Relaxed surfaces of LaIrO3 (Pnma)

Miller indices refer to the conventional cell with roughly a = 6.0 Å, b = 8.0 Å, c = 5.5 Å. A slab's termination, or an adsorbate's site, needn't be the most stable one. Unless it was free, the lattice is the bulk crystal's, which may come from another functional.

A (001) slab (8 Ir, 8 La and 24 O atoms), relaxed in r2SCAN:
40
Lattice="5.8969 0 0 0 7.928 0 0 0 25.842" pbc="T T F"
O 4.466 4 7.756
O 4.528 0.34 7.976
La 5.683 2.245 8.592
Ir 2.677 4.015 8.632
O 2.445 2.102 8.658
O 2.964 6.012 8.779
La 5.371 6.052 8.776
Ir 2.751 0.226 8.853
O 0.965 4.295 9.709
O 1.075 7.623 9.808
O 4.385 4.079 10.654
O 4.422 7.312 10.719
O 5.885 1.9 10.971
La 2.763 5.757 11.369
La 3.533 1.883 11.631
Ir 0.21 3.895 11.601
Ir 0.21 7.841 11.605
O 0.482 5.874 12.202
O 2.081 3.473 12.544
O 2.003 0.358 12.57
O 4.953 0.358 13.291
O 5.029 3.473 13.321
O 3.432 5.874 13.66
La 0.583 1.881 14.237
Ir 3.158 3.896 14.265
Ir 3.158 7.841 14.255
La 5.711 5.76 14.496
O 2.936 1.901 14.893
O 1.472 7.316 15.141
O 1.436 4.08 15.211
O 4.021 7.618 16.051
O 3.911 4.297 16.156
Ir 5.689 0.228 17.015
O 0.013 6.017 17.085
La 2.419 6.058 17.09
O 5.385 2.105 17.211
Ir 5.622 4.018 17.232
La 2.729 2.25 17.273
O 1.571 0.345 17.888
O 1.515 4.006 18.107

A (001) slab (8 Ir, 8 La and 24 O atoms), relaxed in r2SCAN:
40
Lattice="5.8969 0 0 0 7.928 0 0 0 25.842" pbc="T T F"
O 4.478 3.893 6.438
O 4.691 0.281 6.822
O 2.448 2.03 7.213
La 5.745 2.212 7.323
Ir 2.69 3.884 7.307
O 2.983 5.728 7.57
La 5.343 5.919 7.569
Ir 3.02 0.391 7.894
O 0.988 4.213 8.412
O 1.266 7.62 8.681
O 4.239 7.422 9.294
O 4.397 4.252 9.377
O 5.858 1.948 9.7
La 2.644 5.786 10.12
Ir 0.189 3.933 10.327
Ir 0.108 7.901 10.309
La 3.525 1.978 10.439
O 0.35 5.924 10.925
O 1.849 0.427 11.323
O 2.067 3.555 11.277
O 4.797 0.427 12.02
O 5.015 3.555 12.066
O 3.298 5.924 12.417
La 0.577 1.977 12.903
Ir 3.138 3.933 13.015
Ir 3.056 7.902 13.034
La 5.593 5.785 13.222
O 2.91 1.948 13.643
O 1.448 4.253 13.967
O 1.29 7.423 14.049
O 4.214 7.62 14.661
O 3.936 4.213 14.931
Ir 0.071 0.391 15.448
O 0.034 5.729 15.773
La 2.394 5.92 15.774
La 2.796 2.213 16.019
Ir 5.637 3.885 16.036
O 5.395 2.03 16.129
O 1.741 0.282 16.52
O 1.528 3.893 16.905

A (001) slab with H2O added as an adsorbate (2 H, 8 Ir, 8 La and 25 O atoms), relaxed in r2SCAN with the first 12 atoms held:
43
Lattice="5.8969 0 0 0 7.928 0 0 0 25.842" pbc="T T F"
O 4.478 3.893 6.438
O 4.691 0.281 6.822
O 2.448 2.03 7.213
La 5.745 2.212 7.323
Ir 2.69 3.884 7.307
O 2.983 5.728 7.57
La 5.343 5.919 7.569
Ir 3.02 0.391 7.894
O 0.988 4.213 8.412
O 1.266 7.62 8.681
O 4.239 7.422 9.294
O 4.397 4.252 9.377
O 5.851 1.953 9.696
La 2.66 5.803 10.158
Ir 0.179 3.957 10.334
Ir 0.127 7.887 10.304
La 3.524 1.995 10.418
O 0.363 5.923 10.974
O 1.904 0.36 11.308
O 2.032 3.567 11.291
O 4.838 0.466 11.967
O 4.983 3.582 12.066
O 3.381 5.945 12.459
La 0.604 1.974 12.831
Ir 3.147 0.013 13.036
Ir 3.166 3.931 13.008
La 5.643 5.912 13.341
O 2.923 1.981 13.564
O 1.428 4.365 13.984
O 1.4 7.477 14.092
O 4.427 7.902 14.64
O 4.289 4.125 14.688
Ir 0.34 0.654 15.523
Ir 0.298 3.46 15.56
La 2.549 5.873 15.816
O 0.205 5.496 15.908
La 3.243 1.956 15.968
O 1.876 0.22 16.593
O 1.953 3.649 16.607
O 5.461 2.023 16.72
H 5.248 5.729 16.789
O 4.317 5.962 17.455
H 4.575 6.042 18.375

A (001) slab with H2O added as an adsorbate (2 H, 8 Ir, 8 La and 25 O atoms), relaxed in r2SCAN with the first 12 atoms held:
43
Lattice="5.8969 0 0 0 7.928 0 0 0 25.842" pbc="T T F"
O 4.478 3.893 6.438
O 4.691 0.281 6.822
O 2.448 2.03 7.213
La 5.745 2.212 7.323
Ir 2.69 3.884 7.307
O 2.983 5.728 7.57
La 5.343 5.919 7.569
Ir 3.02 0.391 7.894
O 0.988 4.213 8.412
O 1.266 7.62 8.681
O 4.239 7.422 9.294
O 4.397 4.252 9.377
O 5.848 1.947 9.693
La 2.635 5.785 10.092
Ir 0.173 3.916 10.342
Ir 0.126 7.91 10.304
La 3.512 1.984 10.466
O 0.347 5.916 10.925
O 1.905 0.397 11.245
O 2.05 3.577 11.265
O 4.855 0.425 12.016
O 4.959 3.565 12.084
O 3.276 5.93 12.408
Ir 3.057 3.958 13.026
Ir 3.013 7.902 12.988
La 0.441 1.944 13.103
La 5.578 5.91 13.169
O 2.802 1.969 13.635
O 1.328 4.319 13.872
O 1.311 7.477 13.87
O 3.793 4.189 14.939
O 3.806 7.673 14.875
O 5.55 2.021 15.56
La 2.292 5.987 15.768
Ir 5.561 0.017 15.856
Ir 5.58 4.011 15.875
La 2.768 2.034 16.141
O 5.585 5.974 16.089
O 1.447 0.196 16.722
O 1.463 3.896 16.746
H 4.887 1.22 18.094
H 4.917 2.745 18.106
O 4.325 1.992 18.291

A (001) slab with H2O added as an adsorbate (2 H, 8 Ir, 8 La and 25 O atoms), relaxed in r2SCAN with the first 12 atoms held:
43
Lattice="5.8969 0 0 0 7.928 0 0 0 25.842" pbc="T T F"
O 4.478 3.893 6.438
O 4.691 0.281 6.822
O 2.448 2.03 7.213
La 5.745 2.212 7.323
Ir 2.69 3.884 7.307
O 2.983 5.728 7.57
La 5.343 5.919 7.569
Ir 3.02 0.391 7.894
O 0.988 4.213 8.412
O 1.266 7.62 8.681
O 4.239 7.422 9.294
O 4.397 4.252 9.377
O 5.827 1.948 9.692
La 2.64 5.782 10.101
Ir 0.178 3.923 10.329
Ir 0.11 7.907 10.302
La 3.504 1.962 10.479
O 0.358 5.918 10.896
O 1.861 0.427 11.306
O 2.035 3.557 11.356
O 4.82 0.422 12.036
O 4.945 3.511 12.032
O 3.308 5.949 12.378
La 0.538 1.987 13.012
Ir 3.158 3.983 13.04
Ir 3.029 7.91 13.04
La 5.611 5.962 13.139
O 2.854 1.988 13.7
O 1.445 4.464 13.892
O 1.259 7.474 14.051
O 4.241 4.355 14.726
O 4.043 7.455 14.792
O 5.545 1.844 15.196
La 2.459 5.809 15.699
Ir 0.01 7.831 15.75
Ir 5.67 3.74 15.923
La 3.108 1.633 16.049
O 0.014 5.792 16.475
O 1.535 3.511 16.556
O 1.764 7.875 16.755
O 4.76 0.194 17.392
H 5.658 5.95 17.392
H 5.377 0.519 18.058

A (001) slab with H2O added as an adsorbate (2 H, 8 Ir, 8 La and 25 O atoms), relaxed in r2SCAN with the first 12 atoms held:
43
Lattice="5.8969 0 0 0 7.928 0 0 0 25.842" pbc="T T F"
O 4.478 3.893 6.438
O 4.691 0.281 6.822
O 2.448 2.03 7.213
La 5.745 2.212 7.323
Ir 2.69 3.884 7.307
O 2.983 5.728 7.57
La 5.343 5.919 7.569
Ir 3.02 0.391 7.894
O 0.988 4.213 8.412
O 1.266 7.62 8.681
O 4.239 7.422 9.294
O 4.397 4.252 9.377
O 5.845 1.951 9.709
La 2.638 5.789 10.118
Ir 0.167 3.934 10.348
Ir 0.112 7.908 10.296
La 3.507 1.987 10.452
O 0.339 5.923 10.895
O 1.887 0.388 11.287
O 2.04 3.546 11.354
O 4.832 0.443 11.999
O 4.913 3.58 12.068
O 3.268 5.978 12.417
La 0.563 1.982 12.928
Ir 3.077 0.023 13.019
Ir 3.125 4.009 13.077
La 5.594 6.007 13.159
O 2.928 2.003 13.658
O 1.267 4.271 13.862
O 1.358 7.474 14.079
O 4.228 7.65 14.732
O 4.261 4.539 14.79
O 5.822 2.187 15.172
Ir 0.142 0.16 15.684
Ir 0.302 4.25 15.662
La 2.699 6.134 15.804
La 3.48 2.289 15.891
O 0.293 6.118 16.352
O 2.082 4.023 16.618
O 1.841 0.495 16.81
O 4.876 0.685 17.281
H 1.482 0.73 17.674
H 4.898 7.903 17.929

A (001) slab (8 Ir, 8 La and 24 O atoms), relaxed in r2SCAN with the first 12 atoms held:
40
Lattice="5.8969 0 0 0 7.928 0 0 0 25.842" pbc="T T F"
O 4.478 3.893 6.438
O 4.691 0.281 6.822
O 2.448 2.03 7.213
La 5.745 2.212 7.323
Ir 2.69 3.884 7.307
O 2.983 5.728 7.57
La 5.343 5.919 7.569
Ir 3.02 0.391 7.894
O 0.988 4.213 8.412
O 1.266 7.62 8.681
O 4.239 7.422 9.294
O 4.397 4.252 9.377
O 5.835 1.955 9.708
La 2.64 5.782 10.109
Ir 0.168 3.937 10.347
Ir 0.112 7.913 10.294
La 3.489 1.987 10.447
O 0.35 5.928 10.896
O 1.848 0.425 11.347
O 2.04 3.554 11.349
O 4.838 0.465 11.974
O 4.923 3.58 12.069
O 3.329 5.976 12.39
La 0.538 1.992 12.945
Ir 3.132 0.003 13.024
Ir 3.142 4.02 13.067
La 5.629 5.978 13.177
O 2.919 1.998 13.621
O 1.262 4.164 13.852
O 1.559 7.258 14.103
O 4.378 7.687 14.672
O 4.3 4.544 14.763
Ir 0.396 0.238 15.5
O 5.81 2.161 15.453
Ir 0.373 4.252 15.654
La 3.322 2.308 15.885
La 2.869 6.238 15.979
O 0.398 6.166 16.205
O 2.109 0.507 16.561
O 2.104 4.104 16.677

A (001) slab with NH3 added as an adsorbate (3 H, 8 Ir, 8 La, 1 N and 24 O atoms), relaxed in r2SCAN with the first 12 atoms held:
44
Lattice="5.8969 0 0 0 7.928 0 0 0 25.842" pbc="T T F"
O 4.478 3.893 6.438
O 4.691 0.281 6.822
O 2.448 2.03 7.213
La 5.745 2.212 7.323
Ir 2.69 3.884 7.307
O 2.983 5.728 7.57
La 5.343 5.919 7.569
Ir 3.02 0.391 7.894
O 0.988 4.213 8.412
O 1.266 7.62 8.681
O 4.239 7.422 9.294
O 4.397 4.252 9.377
O 5.825 1.945 9.693
La 2.637 5.779 10.097
Ir 0.179 3.925 10.325
Ir 0.109 7.902 10.31
La 3.496 1.958 10.47
O 0.356 5.915 10.907
O 1.857 0.425 11.338
O 2.048 3.568 11.327
O 4.808 0.418 12.038
O 4.943 3.504 12.009
O 3.31 5.954 12.378
Ir 3.159 3.989 13.007
La 0.495 2 13.052
Ir 3.034 7.899 13.051
La 5.61 5.965 13.168
O 2.856 1.997 13.628
O 1.44 4.447 13.838
O 1.218 7.546 14.069
O 4.287 4.347 14.682
O 4.104 7.422 14.812
O 5.576 1.825 15.273
La 2.448 5.758 15.693
Ir 0.078 7.767 15.837
La 3.171 1.688 15.884
Ir 5.728 3.794 15.924
O 1.601 3.45 16.498
O 0.199 5.759 16.455
O 1.912 7.899 16.782
N 5.109 7.732 17.731
H 5.387 6.75 17.906
H 4.107 7.817 17.918
H 5.632 0.417 18.352

A (001) slab with NH3 added as an adsorbate (3 H, 8 Ir, 8 La, 1 N and 24 O atoms), relaxed in r2SCAN with the first 12 atoms held:
44
Lattice="5.8969 0 0 0 7.928 0 0 0 25.842" pbc="T T F"
O 4.478 3.893 6.438
O 4.691 0.281 6.822
O 2.448 2.03 7.213
La 5.745 2.212 7.323
Ir 2.69 3.884 7.307
O 2.983 5.728 7.57
La 5.343 5.919 7.569
Ir 3.02 0.391 7.894
O 0.988 4.213 8.412
O 1.266 7.62 8.681
O 4.239 7.422 9.294
O 4.397 4.252 9.377
O 5.833 1.957 9.696
La 2.631 5.786 10.099
Ir 0.128 7.915 10.295
La 3.485 2.032 10.435
Ir 0.16 3.935 10.357
O 0.358 5.93 10.916
O 1.903 0.408 11.297
O 2.01 3.555 11.363
O 4.829 0.5 11.93
O 4.908 3.571 12.104
O 3.33 5.941 12.379
La 0.479 1.937 13.046
Ir 3.111 7.902 12.966
Ir 3.086 3.991 13.081
La 5.618 5.889 13.181
O 2.835 1.968 13.613
O 1.428 7.401 13.849
O 1.243 4.29 14.057
O 4.27 7.569 14.621
O 4.123 4.495 14.859
O 5.526 2.167 15.274
La 2.453 6.158 15.701
Ir 0.096 4.14 15.843
Ir 5.697 0.19 15.873
La 3.136 2.318 15.866
O 0.214 6.152 16.414
O 1.538 0.559 16.497
O 1.924 4.039 16.818
N 5.1 4.213 17.716
H 4.091 4.135 17.871
H 5.379 5.195 17.889
H 5.602 3.604 18.355

A (001) slab with NH3 added as an adsorbate (3 H, 8 Ir, 8 La, 1 N and 24 O atoms), relaxed in r2SCAN with the first 12 atoms held:
44
Lattice="5.8969 0 0 0 7.928 0 0 0 25.842" pbc="T T F"
O 4.478 3.893 6.438
O 4.691 0.281 6.822
O 2.448 2.03 7.213
La 5.745 2.212 7.323
Ir 2.69 3.884 7.307
O 2.983 5.728 7.57
La 5.343 5.919 7.569
Ir 3.02 0.391 7.894
O 0.988 4.213 8.412
O 1.266 7.62 8.681
O 4.239 7.422 9.294
O 4.397 4.252 9.377
O 5.841 1.943 9.7
La 2.636 5.782 10.102
Ir 0.179 3.916 10.328
Ir 0.107 7.907 10.304
La 3.503 1.958 10.472
O 0.342 5.915 10.881
O 1.864 0.411 11.306
O 2.043 3.555 11.337
O 4.815 0.414 12.035
O 4.951 3.51 12.035
O 3.302 5.941 12.39
La 0.525 1.978 13.018
Ir 3.156 3.972 13.027
Ir 3.027 7.902 13.036
La 5.608 5.965 13.128
O 2.852 1.977 13.663
O 1.429 4.449 13.86
O 1.253 7.481 14.055
O 4.229 4.343 14.729
O 4.045 7.468 14.803
O 5.546 1.856 15.221
La 2.445 5.818 15.623
Ir 5.892 7.864 15.819
Ir 5.665 3.752 15.928
La 3.062 1.656 16.032
O 5.84 5.814 16.488
O 1.526 3.553 16.58
O 1.778 7.844 16.793
H 0.083 5.868 17.441
N 4.822 0.388 17.486
H 4.456 7.49 17.958
H 5.49 0.795 18.138

A (001) slab (8 Ir, 8 La and 24 O atoms), relaxed in r2SCAN with the first 12 atoms held:
40
Lattice="5.8969 0 0 0 7.928 0 0 0 25.842" pbc="T T F"
O 4.478 3.893 6.438
O 4.691 0.281 6.822
O 2.448 2.03 7.213
La 5.745 2.212 7.323
Ir 2.69 3.884 7.307
O 2.983 5.728 7.57
La 5.343 5.919 7.569
Ir 3.02 0.391 7.894
O 0.988 4.213 8.412
O 1.266 7.62 8.681
O 4.239 7.422 9.294
O 4.397 4.252 9.377
O 5.827 1.936 9.703
La 2.635 5.775 10.092
Ir 0.175 3.908 10.321
Ir 0.103 7.902 10.313
La 3.484 1.947 10.479
O 0.348 5.909 10.869
O 1.861 0.411 11.338
O 2.037 3.568 11.338
O 4.785 0.389 12.026
O 4.939 3.487 12.011
O 3.309 5.899 12.383
Ir 3.153 3.942 13.022
La 0.474 1.989 13.096
La 5.623 5.914 13.125
Ir 3.019 7.838 13.056
O 2.857 1.943 13.653
O 1.465 4.445 13.904
O 1.141 7.711 13.944
O 4.283 4.224 14.685
O 4.06 7.228 14.781
O 5.516 1.626 15.339
Ir 0.079 7.43 15.706
La 3.144 1.414 15.918
Ir 5.693 3.626 15.909
La 2.491 5.485 15.859
O 0.011 5.613 16.418
O 1.56 3.248 16.505
O 1.86 7.572 16.664

A (121) slab (16 Ir, 16 La and 48 O atoms), relaxed in r2SCAN:
80
Lattice="8.0272 0 0 -0.6366 11.2643 0 0 0 28.4957" pbc="T T F"
O 4.22 4.617 8.767
O 7.396 6.865 8.823
O 3.99 1.87 9.021
O -0.015 4.075 9.02
O 3.96 7.511 9.187
O -0.2 9.818 9.247
La 2.172 3.25 9.602
La 5.901 3.161 9.628
O 6.446 0.714 9.663
Ir 0.354 0.305 9.906
Ir 4.431 0.335 10.128
Ir -0.072 5.667 10.068
Ir 3.967 5.881 10.108
La 6.146 8.424 10.163
La 2.043 8.637 10.191
O 1.799 11.033 10.283
O 0.841 1.787 11.083
O 4.267 9.695 11.106
O 3.76 4.03 11.27
O 0.261 7.262 11.261
O 0.712 4.455 11.625
O 3.36 6.958 11.661
O 4.055 0.953 11.979
O 7.367 9.909 12.018
O 6.329 2.887 12.089
La 6.295 0.189 12.549
La 1.961 0.093 12.735
Ir 0.302 2.773 12.784
Ir 4.353 2.772 12.815
O 5.937 7.726 12.804
Ir 3.993 8.461 12.84
O 1.944 9.014 12.798
La 6.616 5.439 12.864
Ir -0.085 8.293 12.975
La 2.404 5.302 13.092
O 2.305 2.702 13.442
O 4.642 4.583 13.763
O -0.034 1.041 14.013
O 0.631 6.601 13.994
O 4.622 9.983 14.107
O 7.738 3.915 14.389
O 5.003 1.592 14.482
O 3.701 7.296 14.502
O -0.31 9.315 14.733
O 2.027 11.195 15.054
La 1.928 8.595 15.403
Ir 4.417 5.604 15.521
La 5.743 8.458 15.631
O 2.388 4.883 15.698
Ir 0.339 5.437 15.655
O 6.422 6.172 15.692
Ir -0.021 11.125 15.681
Ir 4.029 11.124 15.712
La 3.008 2.54 15.761
La 6.701 2.444 15.947
O 6.03 11.011 16.406
O 0.914 1.68 16.516
O 4.992 3.989 16.478
O 0.972 6.94 16.835
O 3.62 9.443 16.871
O 4.071 6.635 17.235
O 0.572 9.867 17.225
O 4.128 0.846 17.413
O 0.065 4.203 17.389
O 2.533 2.865 18.213
La 2.289 5.26 18.305
La 6.214 5.474 18.333
Ir 0.538 2.298 18.368
Ir 0.365 8.016 18.388
Ir 4.404 8.23 18.427
Ir 4.614 2.328 18.589
O 6.549 1.919 18.833
La 2.16 10.648 18.894
La 6.458 10.736 18.868
O 4.532 4.08 19.249
O 0.372 6.387 19.308
O 0.979 0.763 19.474
O 4.347 9.823 19.476
O 4.963 7.032 19.673
O 0.112 9.28 19.728

A (031) slab (20 Ir, 20 La and 60 O atoms), relaxed in r2SCAN:
100
Lattice="5.8969 0 0 0 18.1611 0 0 0 27.5279" pbc="T T F"
O 0.942 16.336 7.992
Ir 2.531 17.168 8.315
La 2.526 2.896 8.458
O 4.531 7.021 8.506
O 0.33 2.163 8.587
O 2.681 11.355 8.635
La 0.389 11.905 8.665
O 1.995 7.536 8.772
Ir 5.795 15.128 9.065
O 4.242 16.487 9.077
O 1.334 4.76 9.162
Ir 3.156 6.006 9.222
O 1.631 13.922 9.164
O 3.21 0.697 9.261
O 5.719 9.75 9.427
O 4.219 4.211 9.484
La 3.294 9.275 9.527
La 5.638 0.204 9.654
O 4.726 13.404 9.697
Ir 0.085 3.474 10.178
La 0.271 6.984 10.213
Ir 2.899 12.589 10.25
O 1.91 2.68 10.885
La 2.631 15.804 10.9
O 1.116 11.804 11.038
O 2.484 6.215 11.082
O 4.813 2.036 11.249
O 0.213 15.346 11.178
Ir 3.036 0.973 11.327
O 4.06 11.215 11.331
O 1.727 9.033 11.433
Ir 5.825 10.108 11.412
O 1.231 18.018 11.473
O 5.715 4.934 11.609
O 4.631 8.391 11.595
O 3.134 13.821 11.91
O 4.146 17.442 11.87
La 3.432 4.22 11.977
La 5.472 13.268 12.169
Ir 2.876 7.631 12.459
Ir 0.039 16.722 12.642
La 0.485 1.974 13.081
La 2.516 11.061 13.178
O 2.842 1.336 13.349
O 1.147 6.93 13.348
O 4.111 6.283 13.537
O 0.17 10.501 13.499
O 1.819 15.985 13.472
Ir 0.006 5.224 13.611
O 1.791 4.091 13.753
O 4.74 15.372 13.775
Ir 2.954 14.239 13.917
O 3.119 8.962 14.029
O 1.163 13.18 13.991
O 4.768 3.478 14.056
O 4.096 12.533 14.18
O 5.79 18.127 14.179
La 5.465 8.402 14.35
La 3.434 17.49 14.447
Ir 2.988 2.741 14.886
Ir 5.824 11.833 15.069
La 2.524 6.195 15.359
O 0.186 5.642 15.618
La 0.484 15.243 15.551
O 1.198 2.022 15.658
O 1.683 11.072 15.933
O 2.766 14.529 15.919
O 4.179 1.445 16.055
Ir 2.877 9.355 16.115
O 4.676 10.43 16.095
Ir 0.088 0.33 16.201
O 1.112 8.248 16.197
O 1.864 17.428 16.279
O 3.161 4.117 16.35
O 5.432 13.248 16.446
O 4.065 7.66 16.49
La 5.579 3.659 16.628
O 4.859 16.783 16.643
Ir 5.847 6.874 17.278
La 3.219 12.479 17.315
Ir 3.033 15.989 17.35
O 1.778 6.059 17.831
La 2.689 1.098 17.874
La 0.346 10.188 18.001
O 1.271 15.252 18.044
O 2.771 9.713 18.101
O 0.262 0.605 18.267
Ir 0.208 13.457 18.306
O 4.58 5.542 18.364
O 4.282 14.703 18.366
O 1.294 2.977 18.45
Ir 2.847 4.335 18.463
O 4.943 11.927 18.755
La 3.338 7.558 18.863
O 5.63 8.108 18.892
O 3.278 17.3 18.941
O 1.582 12.442 19.022
La 5.475 16.567 19.07
Ir 5.48 2.295 19.213
O 3.89 3.127 19.536

A (210) slab (16 Ir, 16 La and 48 O atoms), relaxed in r2SCAN:
80
Lattice="5.4464 0 0 0 16.9171 0 0 0 26.6941" pbc="T T F"
O 4.628 6.675 7.932
O 1.081 13.597 8.049
O 3.066 15.573 8.178
O 1.731 5.68 8.302
Ir 2.908 0.423 8.573
La 2.705 7.786 8.814
O 4.274 1.866 8.913
La 0.235 15.56 8.898
O 3.931 9.898 9.04
Ir 2.858 13.842 8.956
La 5.374 11.808 9.214
Ir 0.037 5.839 9.292
La 2.84 3.846 9.384
O 1.747 1.668 9.612
O 1.231 9.678 9.578
O 2.289 12.232 9.937
O 0.605 4.032 10.25
O 4.527 14.047 10.301
O 3.749 5.779 10.506
Ir 5.402 2.063 10.591
Ir 2.798 10.412 10.617
O 4.878 0.08 10.941
O 1.004 6.608 10.937
O 1.516 15.197 10.917
O 3.233 8.441 11.1
O 3.7 2.852 11.52
La 0.106 8.813 11.482
O 4.534 11.27 11.477
La 2.546 0.327 11.629
Ir 2.716 6.715 12.032
Ir 5.303 15.263 11.999
La 2.808 13.263 12.133
O 0.986 2.261 12.437
La 5.321 4.753 12.402
O 1.694 10.904 12.369
O 0.512 13.525 12.894
O 2.192 4.99 13.01
O 3.496 15.277 13.183
O 4.39 6.821 13.26
Ir 5.428 11.589 13.319
Ir 2.705 3.036 13.375
O 1.667 7.804 13.434
O 0.773 16.265 13.512
O 4.915 9.635 13.684
O 3.235 1.1 13.8
O 4.417 3.721 14.325
La 2.598 9.872 14.292
O 3.709 12.364 14.257
La 0.084 1.362 14.561
Ir 5.439 7.91 14.662
Ir 2.58 16.279 14.695
La 5.269 14.299 15.065
O 1.811 3.355 15.217
La 2.829 5.812 15.212
O 0.977 11.773 15.174
O 0.51 6.184 15.594
O 3.727 8.017 15.757
O 2.154 14.546 15.753
O 4.239 16.346 15.777
Ir 0.075 4.214 16.077
Ir 2.679 12.562 16.103
O 1.026 8.846 16.188
O 1.803 0.578 16.393
O 3.328 10.593 16.444
O 5.012 2.393 16.757
O 3.954 4.947 17.116
O 4.471 12.957 17.082
La 0.117 10.779 17.31
Ir 2.76 8.786 17.402
La 2.651 2.817 17.48
Ir 0.135 0.783 17.738
O 1.207 4.728 17.654
O 1.551 12.759 17.781
La 2.959 15.982 17.796
La 5.429 6.839 17.88
Ir 0.185 14.202 18.121
O 4.454 8.945 18.392
O 0.343 15.969 18.516
O 3.804 1.028 18.645
O 1.905 7.95 18.762

A (112) slab (20 Ir, 20 La and 60 O atoms), relaxed in r2SCAN with the first 32 atoms held:
100
Lattice="9.8806 0 0 -2.842 10.9185 0 0 0 26.9613" pbc="T T F"
La 4.858 6.797 11.486
O 4.259 10.475 11.479
Ir 3.181 0.666 12.013
O 1.02 4.171 11.966
Ir 1.76 6.126 12.013
O 2.499 8.08 12.061
O 9.141 1.776 12.547
La -1.339 5.455 12.54
O 3.553 2.538 12.906
O -1.794 8.008 12.9
La 6.618 10.327 12.878
O 3.455 5.506 13.026
Ir 4.94 4.075 13.193
O 5.214 8.347 13.22
Ir 3.519 9.534 13.193
O 1.824 10.722 13.166
O 6.426 2.644 13.361
O 1.794 0.143 13.487
O 6.327 5.613 13.481
La 0.421 8.742 13.509
La 1.339 2.696 13.846
O 0.74 6.375 13.84
O 7.381 0.07 14.326
Ir 8.121 2.025 14.373
O -1.02 3.979 14.421
Ir 6.7 7.484 14.373
La 5.023 1.354 14.901
O 2.78 8.594 14.907
La 3.098 6.227 15.238
O 4.568 3.907 15.26
O 7.073 9.355 15.266
O -0.065 1.405 15.386
La 8.582 2.781 7.915
O 8.139 5.151 8.047
O 3.795 2.214 8.141
O 6.746 10.19 8.063
O 1.269 10.51 8.113
Ir 5.281 1.188 8.165
La 6.7 7.831 8.332
O 5.344 5.509 8.423
O 2.165 7.421 8.521
O 6.767 0.118 8.657
Ir 3.643 6.152 8.684
O 6.52 2.876 8.763
O -0.94 8.271 8.824
La 0.347 6.006 8.875
O 0.661 3.545 9.008
La -0.941 10.786 9.009
Ir 6.792 4.767 9.56
O 4.862 8.442 9.641
O 8.898 1.41 9.685
Ir 5.498 10.349 9.678
La 2.376 9.362 9.878
La 3.202 3.306 10.206
O 2.548 5.62 10.235
O 7.09 6.642 10.496
O 4.505 1.14 10.648
O 7.165 9.779 10.64
O 1.701 1.524 10.777
Ir 0.017 2.764 10.819
O 8.177 3.908 10.803
Ir -1.398 8.203 10.835
O 0.042 6.733 11.031
O 0.062 9.713 11.031
La 6.704 1.888 11.134
O 5.306 4.269 11.087
O 1.681 4.226 15.629
Ir -0.012 5.425 15.57
O -1.68 6.66 15.558
Ir -1.441 10.876 15.594
La 6.663 4.776 15.832
O 5.374 6.982 15.802
O 0.047 9.434 15.768
O 2.804 1.498 15.939
O 7.091 2.374 16.069
La 4.776 9.398 16.14
O 0.986 6.881 16.711
Ir 3.167 3.398 16.828
Ir 1.738 8.842 16.773
O 2.432 10.815 16.861
O -0.688 4.503 17.327
La -1.374 8.166 17.418
La -0.268 2.185 17.544
O 3.427 5.318 17.586
O 8.155 0.39 17.742
O -1.96 10.737 17.676
Ir 6.419 1.511 17.779
O 3.358 8.023 17.766
O 4.641 2.419 17.913
La 3.209 0.511 18.144
O 1.803 3.049 18.334
O 0.594 9.12 18.408
La 1.266 5.505 18.531
Ir 4.578 6.731 18.548
Ir 7.613 4.945 18.621
O 7.353 2.989 18.717
Ir 6.181 9.784 18.652
O -1.031 6.412 18.944
O 5.966 5.623 19.085
O 5.556 8.246 19.34

A (102) slab (20 Ir, 20 La and 60 O atoms), relaxed in r2SCAN:
100
Lattice="7.928 0 0 0 12.9906 0 0 0 28.1332" pbc="T T F"
O 3.64 4.786 7.919
La 5.922 9.515 8.109
Ir 3.988 3.079 8.311
O 5.731 2.371 8.615
Ir 3.963 6.536 8.606
O 4.436 11.248 8.741
O 7.555 11.191 8.681
O 5.988 6.26 8.756
Ir 0.134 6.48 8.81
O 2.03 6.801 8.883
La 6.082 0.152 9.044
O 0.265 4.605 8.976
O 7.549 8.37 9.25
O 4.457 8.32 9.407
La 2.017 12.336 9.408
O 3.498 1.389 9.468
O 0.402 1.139 9.599
O 2.003 10.032 9.751
La 1.739 3.129 10.3
La 6.044 4.174 10.25
Ir 0.045 10.026 10.356
Ir 3.954 10.059 10.39
O 5.968 10.027 10.935
O 5.935 0.389 11.273
O 4.327 5.748 11.283
La 5.958 7.559 11.323
O 7.571 5.801 11.445
La 2.005 6.934 11.435
O 0.462 11.794 11.392
O 3.474 11.859 11.366
Ir 3.934 0.914 11.508
Ir 0.022 0.821 11.607
O 4.389 2.927 11.711
O 7.55 2.893 11.745
O 1.981 1.361 11.946
O 0.435 8.712 11.998
O 3.539 8.712 12.013
O 1.975 4.619 12.275
La 1.983 10.593 12.849
La 5.95 11.497 12.817
Ir 3.964 4.606 12.887
Ir 7.917 4.601 12.972
O 4.316 0.499 13.513
O 5.933 4.619 13.515
O 7.511 0.464 13.627
O 5.938 8.035 13.624
La 5.924 2.225 13.78
O 3.645 6.343 14
O 0.292 6.33 14.062
Ir 3.959 8.389 14.068
Ir 7.923 8.382 14.065
O 4.256 10.441 14.071
O 7.609 10.428 14.133
La 1.96 1.555 14.353
O 3.547 3.316 14.506
O 1.974 8.736 14.509
O 0.352 3.282 14.621
O 1.969 12.151 14.619
Ir 0 12.165 15.246
Ir 3.953 12.169 15.161
La 1.986 5.274 15.316
La 5.947 6.178 15.284
O 5.939 12.152 15.858
O 4.399 8.059 16.135
O 7.503 8.059 16.12
O 5.945 2.42 16.188
O 0.425 0.853 16.422
O 3.586 0.888 16.388
Ir 3.986 2.959 16.526
Ir 7.898 2.867 16.625
O 4.426 4.977 16.741
La 5.969 9.837 16.698
O 3.607 10.97 16.689
O 7.438 4.912 16.767
La 1.994 9.212 16.81
O 0.363 11.022 16.85
O 1.971 3.391 16.86
O 2.004 6.744 17.198
Ir 7.918 6.712 17.743
La 5.703 0.651 17.833
Ir 4.009 6.745 17.777
La 2.08 12.597 17.883
O 5.967 6.739 18.382
O 4.366 2.641 18.535
O 7.462 2.391 18.665
La 5.981 4.435 18.725
O 0.493 8.451 18.726
O 3.585 8.4 18.883
La 2.118 3.628 19.089
O 4.229 12.166 19.157
O 5.994 9.97 19.25
Ir 4.098 10.291 19.323
O 0.472 5.522 19.392
O 2.024 10.51 19.378
O 1.767 1.409 19.518
O 3.591 5.58 19.452
Ir 7.927 10.235 19.527
Ir 0.024 0.701 19.823
La 1.958 7.255 20.024
O 7.604 11.985 20.214
